Relaxed structures: Tl2CdGeS4

Films of Tl2CdGeS4 with (100) faces were cut to different thicknesses. Each has the bulk's composition, and bare surfaces. Indices refer to the conventional cell of the ordered crystal (I-42m). The in-plane lattice was held at the bulk's, and all atoms relaxed.

The (100) surface of Tl2CdGeS4 (I-42m), 3.8 Å film, relaxed in HSE06 (VASP):
8
Lattice="7.888 0 0 0 6.5899 0 0 0 15.4929" pbc="T T F"
S 2.623 1.4 6.598
S 5.265 5.19 6.598
Tl 0 0 7.746
Ge 3.944 0 7.746
Tl 0 3.295 7.746
Cd 3.944 3.295 7.746
S 5.265 1.4 8.895
S 2.623 5.19 8.895

The (100) surface of Tl2CdGeS4 (I-42m), 3.8 Å film, relaxed in PBEsol (VASP):
8
Lattice="7.6801 0 0 0 6.4975 0 0 0 15.4929" pbc="T T F"
S 2.529 1.395 6.568
S 5.151 5.102 6.568
Tl 0 0 7.746
Ge 3.84 0 7.746
Tl 0 3.249 7.746
Cd 3.84 3.249 7.746
S 5.151 1.395 8.925
S 2.529 5.102 8.925

The (100) surface of Tl2CdGeS4 (I-42m), 3.8 Å film, relaxed in r2SCAN (VASP):
8
Lattice="7.8304 0 0 0 6.5773 0 0 0 15.4929" pbc="T T F"
S 2.599 1.399 6.581
S 5.232 5.178 6.581
Tl 0 0 7.746
Ge 3.915 0 7.746
Tl 0 3.289 7.746
Cd 3.915 3.289 7.746
S 5.232 1.399 8.912
S 2.599 5.178 8.912

The (100) surface of Tl2CdGeS4 (I-42m), 7.7 Å film, relaxed in HSE06 (VASP):
16
Lattice="7.888 0 0 0 6.5899 0 0 0 19.3329" pbc="T T F"
S 2.657 1.373 6.429
S 5.231 5.217 6.429
Cd 3.944 3.295 7.47
Ge 3.944 0 7.571
Tl 0 0 7.735
Tl 0 3.295 8.112
S 5.16 1.396 8.869
S 2.728 5.194 8.869
S 1.216 1.899 10.464
S 6.672 4.691 10.464
Tl 3.944 0 11.221
Tl 3.944 3.295 11.598
Ge 0 3.295 11.762
Cd 0 0 11.863
S 6.601 1.922 12.904
S 1.287 4.668 12.904

The (100) surface of Tl2CdGeS4 (I-42m), 7.7 Å film, relaxed in PBEsol (VASP):
16
Lattice="7.6801 0 0 0 6.4975 0 0 0 19.3329" pbc="T T F"
S 2.557 1.369 6.527
S 5.123 5.129 6.527
Cd 3.84 3.249 7.6
Ge 3.84 0 7.699
Tl 0 0 7.922
Tl 0 3.249 7.949
S 5.067 1.396 9.005
S 2.613 5.101 9.005
S 1.227 1.853 10.328
S 6.453 4.645 10.328
Tl 3.84 0 11.384
Tl 3.84 3.249 11.411
Ge 0 3.249 11.634
Cd 0 0 11.733
S 6.397 1.88 12.806
S 1.283 4.618 12.806

The (100) surface of Tl2CdGeS4 (I-42m), 7.7 Å film, relaxed in r2SCAN (VASP):
16
Lattice="7.8304 0 0 0 6.5773 0 0 0 19.3329" pbc="T T F"
S 2.637 1.373 6.491
S 5.194 5.204 6.491
Cd 3.915 3.289 7.557
Ge 3.915 0 7.655
Tl 0 0 7.852
Tl 0 3.289 7.972
S 5.141 1.396 8.958
S 2.69 5.181 8.958
S 1.226 1.893 10.375
S 6.605 4.685 10.375
Tl 3.915 0 11.361
Tl 3.915 3.289 11.481
Ge 0 3.289 11.678
Cd 0 0 11.776
S 6.552 1.916 12.842
S 1.278 4.662 12.842

The (100) surface of Tl2CdGeS4 (I-42m), 11.5 Å film, relaxed in HSE06 (VASP):
24
Lattice="7.888 0 0 0 6.5899 0 0 0 23.1728" pbc="T T F"
S 2.673 1.375 6.486
S 5.215 5.215 6.486
Tl 0 0 7.637
Cd 3.944 3.295 7.562
Ge 3.944 0 7.662
Tl 0 3.295 7.884
S 5.2 1.4 8.908
S 2.688 5.19 8.908
S 1.215 1.913 10.332
S 6.673 4.677 10.332
Cd 0 0 11.586
Tl 3.944 0 11.586
Ge 0 3.295 11.586
Tl 3.944 3.295 11.586
S 6.673 1.913 12.841
S 1.215 4.677 12.841
S 2.688 1.4 14.265
S 5.2 5.19 14.265
Tl 0 3.295 15.289
Tl 0 0 15.535
Ge 3.944 0 15.51
Cd 3.944 3.295 15.611
S 5.215 1.375 16.686
S 2.673 5.215 16.686

The (100) surface of Tl2CdGeS4 (I-42m), 11.5 Å film, relaxed in PBEsol (VASP):
24
Lattice="7.6801 0 0 0 6.4975 0 0 0 23.1728" pbc="T T F"
S 2.572 1.373 6.58
S 5.109 5.125 6.58
Cd 3.84 3.249 7.693
Tl 0 0 7.829
Ge 3.84 0 7.771
Tl 0 3.249 7.883
S 5.108 1.4 9.032
S 2.572 5.097 9.032
S 1.225 1.869 10.315
S 6.455 4.628 10.315
Cd 0 0 11.586
Tl 3.84 0 11.586
Ge 0 3.249 11.586
Tl 3.84 3.249 11.586
S 6.455 1.869 12.858
S 1.225 4.628 12.858
S 2.572 1.4 14.141
S 5.108 5.097 14.141
Tl 0 0 15.344
Tl 0 3.249 15.29
Ge 3.84 0 15.402
Cd 3.84 3.249 15.48
S 5.109 1.373 16.593
S 2.572 5.125 16.593

The (100) surface of Tl2CdGeS4 (I-42m), 11.5 Å film, relaxed in r2SCAN (VASP):
24
Lattice="7.8304 0 0 0 6.5773 0 0 0 23.1728" pbc="T T F"
S 2.651 1.379 6.508
S 5.18 5.199 6.508
Cd 3.915 3.289 7.616
Tl 0 0 7.694
Ge 3.915 0 7.693
Tl 0 3.289 7.855
S 5.183 1.398 8.949
S 2.647 5.179 8.949
S 1.219 1.907 10.321
S 6.611 4.67 10.321
Cd 0 0 11.586
Tl 3.915 0 11.586
Ge 0 3.289 11.586
Tl 3.915 3.289 11.586
S 6.611 1.907 12.852
S 1.219 4.67 12.852
S 2.647 1.398 14.224
S 5.183 5.179 14.224
Tl 0 3.289 15.318
Tl 0 0 15.479
Ge 3.915 0 15.479
Cd 3.915 3.289 15.557
S 5.18 1.379 16.665
S 2.651 5.199 16.665
